Relaxed crystal structures

In2SbTe (I41/amd), relaxed in r2SCAN+rVV10:
{"group": "I4_1/amd", "origin": 2, "cell": {"a": 6.11, "c": 12.215}, "sites": [["In", "8e", 0, 0.25, 0.1209], ["Sb", "4a", 0, 0.75, 0.125], ["Te", "4b", 0, 0.25, 0.375]]}

In2SbSe (I41/amd), relaxed in r2SCAN:
{"group": "I4_1/amd", "origin": 2, "cell": {"a": 5.964, "c": 11.905}, "sites": [["In", "8e", 0, 0.25, 0.1305], ["Sb", "4a", 0, 0.75, 0.125], ["Se", "4b", 0, 0.25, 0.375]]}
